Relaxed point defects in CsHoZnSe3 (Cmcm)

Each is one defect in a periodic cell, named by the atoms that it adds and removes. Nearby atoms may have rearranged, and its site needn't be the most stable one. Unless it was free, the lattice is the bulk crystal's, which may come from another functional.

Br in place of one Se atom (BrCs8Ho8Se23Zn8, charge +1), relaxed in r2SCAN+rVV10:
48
Lattice="6.157 7.8998 0 4.1047 0 10.8328 10.2617 -7.8998 0" pbc="T T T"
Ho 4.083 -0.017 0.019
Ho 8.232 -0.011 0.024
Se 8.209 -6.025 0.602
Se 2.056 1.868 0.596
Se 6.16 1.858 0.596
Se 10.266 1.869 0.62
Cs 10.284 -3.821 2.596
Cs 6.151 -3.815 2.699
Cs 14.362 -3.804 2.664
Se 4.104 -0.865 2.705
Se 8.22 -0.861 2.731
Se 16.422 -0.856 2.702
Se 12.327 -0.841 2.733
Zn 6.143 0.642 2.682
Zn 2.053 0.653 2.697
Zn 10.273 0.654 2.711
Zn 14.397 0.661 2.689
Cs 8.202 4.085 2.686
Se 12.32 -6.024 4.791
Se 6.122 1.915 4.765
Se 10.267 1.86 4.817
Se 14.417 1.933 4.778
Ho 4.085 -0.022 5.417
Ho 16.443 -0.018 5.41
Ho 8.097 0.113 5.373
Ho 12.437 0.126 5.37
Se 6.198 -1.887 6.017
Se 14.324 -1.874 6.014
Se 8.202 6.002 6.033
Br 10.265 -1.888 6.06
Zn 6.148 -0.685 8.123
Zn 14.373 -0.68 8.12
Zn 18.466 -0.664 8.129
Se 4.11 0.831 8.117
Se 8.205 0.844 8.106
Se 12.313 0.846 8.11
Se 16.41 0.839 8.119
Cs 6.154 3.806 8.123
Cs 10.261 3.816 8.122
Cs 12.344 -4.128 8.167
Cs 14.355 3.791 8.189
Zn 10.259 -0.504 8.262
Se 10.268 -1.897 10.199
Se 14.372 -1.889 10.214
Se 18.467 -1.895 10.214
Se 12.315 5.995 10.209
Ho 16.429 -0.011 10.827
Ho 10.261 7.879 10.823

Br in place of one Se atom (BrCs8Ho8Se23Zn8, charge -1), loosely relaxed in r2SCAN+rVV10:
48
Lattice="6.157 7.8998 0 4.1047 0 10.8328 10.2617 -7.8998 0" pbc="T T T"
Ho 12.301 -0.036 0.038
Ho 6.159 7.841 0.013
Se 8.195 -6.083 0.596
Se 2.05 1.827 0.644
Se 6.134 1.931 0.664
Se 10.311 1.906 0.655
Cs 10.231 -3.896 2.26
Cs 6.197 -3.808 2.745
Se 4.126 -0.87 2.71
Se 12.321 -0.872 2.733
Se 16.41 -0.893 2.728
Se 8.208 -0.822 2.707
Zn 2.057 0.608 2.733
Zn 6.185 0.65 2.734
Zn 10.274 0.629 2.714
Zn 14.338 0.621 2.729
Cs 14.344 -3.847 2.814
Cs 8.224 4.063 2.752
Se 12.309 -6.053 4.817
Se 14.298 1.806 4.827
Se 10.27 1.867 4.799
Se 6.233 1.802 4.864
Br 10.248 -2.489 5.309
Ho 4.132 -0.028 5.418
Ho 16.384 -0.008 5.426
Ho 8.376 -0.107 5.569
Ho 12.153 -0.085 5.581
Se 8.2 5.994 6.043
Se 6.193 -1.908 6.088
Se 14.31 -1.894 6.082
Zn 10.284 -0.446 7.862
Cs 12.264 -4.063 8.098
Cs 8.34 -3.993 8.078
Zn 18.464 -0.678 8.139
Zn 14.375 -0.58 8.134
Se 4.063 0.835 8.143
Se 16.454 0.841 8.138
Cs 6.09 3.85 8.123
Cs 10.262 3.769 8.136
Zn 6.128 -0.628 8.161
Se 8.017 0.985 8.19
Se 12.519 1.052 8.191
Se 10.294 -1.742 10.062
Se 14.34 -1.86 10.188
Se 18.461 -1.929 10.228
Se 12.327 5.988 10.231
Ho 8.232 0.014 10.787
Ho 12.303 0.08 10.812

Br in place of one Se atom (BrCs8Ho8Se23Zn8, atomic moments summing to 0.6 μB), relaxed in r2SCAN+rVV10:
48
Lattice="6.157 7.8998 0 4.1047 0 10.8328 10.2617 -7.8998 0" pbc="T T T"
Ho 8.215 0.041 0.001
Ho 12.311 -0.028 0.018
Ho 6.157 7.854 0.004
Se 8.204 -6.063 0.603
Se 2.051 1.839 0.621
Se 6.144 1.894 0.633
Se 10.29 1.891 0.631
Cs 10.253 -3.887 2.456
Cs 6.177 -3.822 2.72
Se 4.118 -0.878 2.699
Se 12.312 -0.868 2.729
Se 16.411 -0.888 2.715
Se 8.207 -0.846 2.708
Zn 2.05 0.614 2.712
Zn 6.165 0.639 2.712
Zn 10.269 0.636 2.702
Zn 14.353 0.618 2.708
Cs 8.212 4.063 2.726
Cs 14.353 -3.841 2.757
Se 12.311 -6.057 4.803
Se 6.196 1.825 4.828
Se 14.339 1.838 4.803
Se 10.265 1.856 4.804
Ho 4.109 -0.039 5.414
Ho 16.406 -0.028 5.42
Ho 8.257 -0.022 5.475
Ho 12.27 -0.005 5.488
Br 10.253 -2.29 5.559
Se 8.201 5.987 6.039
Se 6.196 -1.905 6.054
Se 14.312 -1.894 6.065
Zn 10.281 -0.377 8.035
Cs 12.31 -4.101 8.124
Zn 6.133 -0.665 8.144
Zn 18.465 -0.679 8.135
Zn 14.378 -0.632 8.141
Se 4.087 0.823 8.128
Se 16.434 0.835 8.131
Se 8.094 0.93 8.148
Cs 6.114 3.828 8.133
Cs 10.259 3.799 8.141
Cs 14.439 3.854 8.111
Se 12.439 0.976 8.159
Se 10.287 -1.784 10.044
Se 14.349 -1.877 10.214
Se 18.463 -1.915 10.225
Se 12.328 5.991 10.224
Ho 8.214 -0.002 10.816
